Relaxed structures: amorphous Ga36In33Sn31 oxide

A learned potential made each cell by melting and quenching, and DFT then relaxed it at 0 K.

A cell of the glass, with its volume free (Ga14In12O63Sn12), relaxed in r2SCAN+rVV10:
101
Lattice="10.8413 0 0 0 10.8413 0 0 0 10.8413" pbc="T T T"
O 8.337 9.27 0.143
O 2.892 10.355 0.435
Ga 1.616 0.947 0.47
O 5.704 9.416 0.511
O 10.148 3.272 0.564
In 3.388 3.769 0.607
O 10.575 0.672 0.764
O 7.313 4.186 0.828
Ga 4.125 6.986 0.878
O 0.146 8.85 1.132
In 6.28 2.338 1.312
O 5.969 6.875 1.292
O 2.372 2.109 1.606
O 8.758 7.04 1.608
Ga 4.461 10.321 1.594
Ga 8.866 3.819 1.745
O 3.201 5.628 1.681
In 7.169 8.589 1.828
Ga 10.073 10.251 1.985
O 3.712 8.337 2.205
O 5.95 0.534 2.255
O 8.053 2.357 2.475
O 4.651 3.349 2.451
In 1.738 8.876 2.531
O 9.856 4.849 2.918
O 8.701 9.666 3
Ga 9.7 6.705 3.155
O 0.656 10.53 3.175
O 3.808 10.708 3.343
In 3.952 5.044 3.54
In 3.313 2.002 3.558
O 0.438 7.524 3.61
O 6.308 9.082 3.722
O 2.046 3.788 3.865
Ga 0.259 3.862 3.896
O 10.283 2.23 4.016
Ga 5.721 0.16 4.131
O 5.38 6.382 4.261
In 4.44 8.175 4.288
O 8.461 7.119 4.426
In 8.162 2.288 4.489
O 2.501 8.968 4.842
O 5.063 1.703 4.946
Sn 8.103 9.085 4.873
In 0.274 0.612 4.976
O 2.633 6.316 4.968
O 7.435 0.313 5.149
O 6.898 3.837 5.087
Ga 1.303 7.554 5.242
O 2.341 1.177 5.314
O 3.888 3.989 5.427
O 0.136 4.946 5.468
In 6.982 5.916 5.531
O 4.963 9.841 5.723
Ga 3.199 10.458 5.79
O 9.592 9.889 5.979
Sn 2.183 4.705 6.117
O 9.081 2.391 6.387
Sn 5.414 3.165 6.352
O 7.113 8.018 6.398
O 0.686 7.925 6.88
O 0.6 0.406 6.989
O 1.141 3.215 7.002
O 8.495 5.502 6.982
Sn 9.963 4.075 7.071
O 5.659 5.119 7.155
Ga 5.861 9.119 7.248
In 8.051 0.777 7.266
O 2.825 5.819 7.737
O 3.04 10.672 7.655
Sn 2.023 1.618 7.781
O 6.445 2.099 7.753
O 3.849 2.521 7.817
Sn 10.668 9.58 7.783
O 4.363 8.249 7.851
O 0.07 5.433 8.236
Ga 8.329 6.814 8.244
O 7.111 10.004 8.229
Sn 4.664 6.287 8.445
O 9.483 0.169 8.711
O 9.583 8.121 8.74
In 1.416 6.988 8.761
O 9.723 3.218 8.928
Ga 5.078 1.737 9
O 6.589 7.027 9.008
O 1.338 9.087 9.148
Sn 3.363 9.523 9.355
O 4.989 10.77 9.378
O 1.169 1.392 9.578
O 1.982 4.107 10.018
O 8.728 5.993 9.99
Sn 9.6 1.584 10.12
Sn 0.095 4.554 10.06
O 3.433 7.571 10.078
Ga 6.903 10.282 10.115
O 4.91 5.287 10.187
O 7.601 1.21 10.498
O 4.857 2.459 10.643
Sn 6.823 5.809 10.7
O 0.471 6.481 10.657
Sn 9.741 7.764 10.807

A cell of the glass, with its volume free (Ga14In12O61Sn11), relaxed in r2SCAN+rVV10:
98
Lattice="10.8073 0 0 0 10.8073 0 0 0 10.8073" pbc="T T T"
O 5.85 8.206 0.413
In 1.612 6.197 0.68
O 10.613 4.928 0.931
O 5.185 3.289 0.973
O 7.561 9.974 1.027
O 9.244 1.28 1.147
O 4.509 10.464 1.101
Sn 10.306 2.929 1.227
Sn 6.752 4.582 1.2
O 8.173 6.171 1.163
O 3.692 6.245 1.39
In 3.328 3.822 1.855
O 9.874 9.695 1.931
In 7.328 8.018 2.009
O 1.221 2.796 2.233
O 0.498 7.029 2.223
O 1.952 10.77 2.27
O 6.88 1.502 2.629
O 9.054 3.789 2.599
Ga 3.662 10.058 2.639
Sn 8.404 0.138 2.709
Sn 9.847 5.683 2.746
In 0.778 9.036 2.785
O 3.679 2.116 2.977
O 6.339 4.474 3.121
O 2.86 8.461 3.118
O 5.845 7.118 3.152
Ga 1.947 1.546 3.43
Sn 3.918 6.826 3.368
Ga 5.293 1.5 3.526
O 2.812 5.136 3.505
O 8.542 6.848 3.654
O 7.712 9.357 3.738
In 7.747 2.947 4.019
O 4.74 10.584 4.027
O 8.947 1.16 4.432
O 10.704 5 4.49
O 10.725 8.686 4.641
O 2.08 0.311 4.947
O 1.8 2.88 4.943
Ga 1.682 4.72 4.913
In 6.452 5.907 4.917
O 5.894 2.418 4.996
Sn 8.778 8.267 5.077
O 4.427 6.733 5.308
O 7.923 4.488 5.356
Ga 3.95 10.41 5.699
Ga 9.542 4.666 6.073
O 7.309 7.449 6.172
O 2.883 8.977 6.237
In 0.847 9.482 6.276
Sn 1.917 1.703 6.503
In 8.95 0.86 6.588
O 9.881 2.853 6.586
O 5.505 4.716 6.588
O 1.998 5.481 6.55
O 9.796 6.492 6.59
O 5.325 9.388 6.579
O 3.909 1.252 6.742
O 9.121 9.532 6.668
Ga 4.259 7.817 6.78
Sn 5.602 2.674 6.935
O 0.419 0.526 7.118
O 6.78 1.015 7.199
Sn 0.599 6.142 7.723
O 1.01 8.107 7.81
O 1.558 2.929 8.026
Ga 5.871 10.403 8
In 8.168 8.156 8.087
O 7.202 3.473 8.182
Ga 10.438 2.745 8.406
O 4.682 6.888 8.4
O 10.176 4.628 8.464
Sn 6.048 5.181 8.457
O 4.67 3.333 8.692
O 7.72 6.276 8.834
O 9.154 1.332 8.871
O 7.146 9.654 9.084
O 4.561 10.116 9.314
Ga 7.705 2.294 9.522
Ga 0.651 8.465 9.573
O 9.567 8.569 9.676
Ga 2.045 3.011 9.802
O 0.452 6.558 9.76
O 6.333 1.222 10.138
In 9.226 5.602 10.129
O 0.281 2.584 10.222
O 0.863 10.163 10.232
Ga 4.861 2.316 10.251
O 3.136 1.694 10.436
O 5.681 5.481 10.441
Sn 4.443 7.128 10.459
O 2.606 8.046 10.488
In 2.876 10.417 10.558
Ga 6.024 10.057 10.708
In 9.49 10.413 10.656
O 8.153 3.686 10.768
O 2.563 4.459 10.768

A cell of the glass, with its volume free (Ga14In12O63Sn12), relaxed in r2SCAN+rVV10:
101
Lattice="10.844 0 0 0 10.844 0 0 0 10.844" pbc="T T T"
Sn 2.409 10.734 0.033
In 8.977 6.952 0.143
O 6.918 7.45 0.053
O 6.889 1.842 0.359
O 1.253 9.195 0.541
O 0.329 6.706 0.64
O 3.86 7.163 0.689
In 7.61 3.727 0.815
O 1.875 4.108 0.89
O 1.1 1.236 0.982
Sn 5.385 0.688 1.091
O 9.207 8.678 1.247
Ga 3.875 4.262 1.623
O 6.256 9.782 1.567
O 3.703 10.453 1.583
O 5.907 4.882 1.675
O 9.124 5.228 1.699
Sn 0.392 5.06 1.842
In 4.572 8.553 2.084
In 0.237 8.453 2.181
O 3.661 2.568 2.278
Ga 1.804 2.176 2.415
Sn 7.793 9.059 2.636
O 8.152 3.03 2.78
O 6.269 7.488 2.845
O 8.693 10.806 2.943
O 5.892 1.378 2.973
O 3.759 5.426 3.067
O 0.656 3.449 3.153
O 0.835 6.477 3.197
Ga 8.457 4.692 3.436
Ga 5.56 5.804 3.385
O 3.061 8.483 3.5
O 9.046 7.596 3.648
O 2.338 1.092 3.815
O 0.629 9.66 3.79
Sn 7.79 1.405 3.857
Ga 4.231 1.601 3.935
Ga 2.512 10.125 4.26
O 7.053 5.312 4.382
In 2.752 6.681 4.474
O 9.812 4.903 4.607
Ga 10.344 6.64 4.63
O 7.08 9.279 4.657
O 4.366 10.688 4.694
In 7.354 7.303 5.047
O 4.924 6.749 5.095
O 9.323 1.907 5.229
O 4.634 2.863 5.186
In 0.086 3.283 5.311
O 0.95 7.321 5.567
Ga 5.853 10.239 5.65
O 7.004 0.898 5.683
In 0.066 9.243 5.723
O 2.402 5.125 5.897
O 2.008 9.957 6.095
O 9.354 7.386 6.19
O 1.667 2.413 6.381
Sn 3.447 3.582 6.501
Ga 8.638 0.829 6.698
O 10.103 10.539 7.001
O 10.762 4.635 7.113
Sn 4.922 6.761 7.09
O 6.912 7.139 7.111
O 3.09 7.51 7.088
O 5.205 9.252 7.131
O 4.99 4.753 7.379
In 1.259 6.315 7.406
O 8.095 4.571 7.555
Sn 3.196 9.468 7.59
O 3.464 0.632 7.773
Sn 8.691 6.523 7.832
O 7.692 10.502 8.042
Ga 1.806 1.668 8.074
O 8.935 2.031 8.146
Ga 6.462 4.053 8.27
O 6.19 2.246 8.49
O 3.24 2.999 8.472
O 0.787 8.183 8.501
Sn 9.791 3.804 8.665
In 10.223 9.674 8.942
Ga 4.647 1.365 8.974
O 5.112 7.211 9.027
O 8.683 8.156 9.071
In 6.548 8.857 9.055
O 2.11 5.75 9.19
O 1.083 0.4 9.283
O 0.784 2.943 9.296
O 9.682 5.708 9.387
Sn 7.652 1.041 9.495
O 3.21 9.323 9.583
Ga 2.446 4.095 9.877
O 6.84 4.787 9.947
O 5.833 10.76 9.866
O 9.399 0.269 10.266
In 2.058 7.542 10.289
Ga 10.69 1.629 10.503
O 3.819 1.431 10.622
O 9.38 3.06 10.578
O 4.159 4.473 10.636
Sn 5.433 6.112 10.723
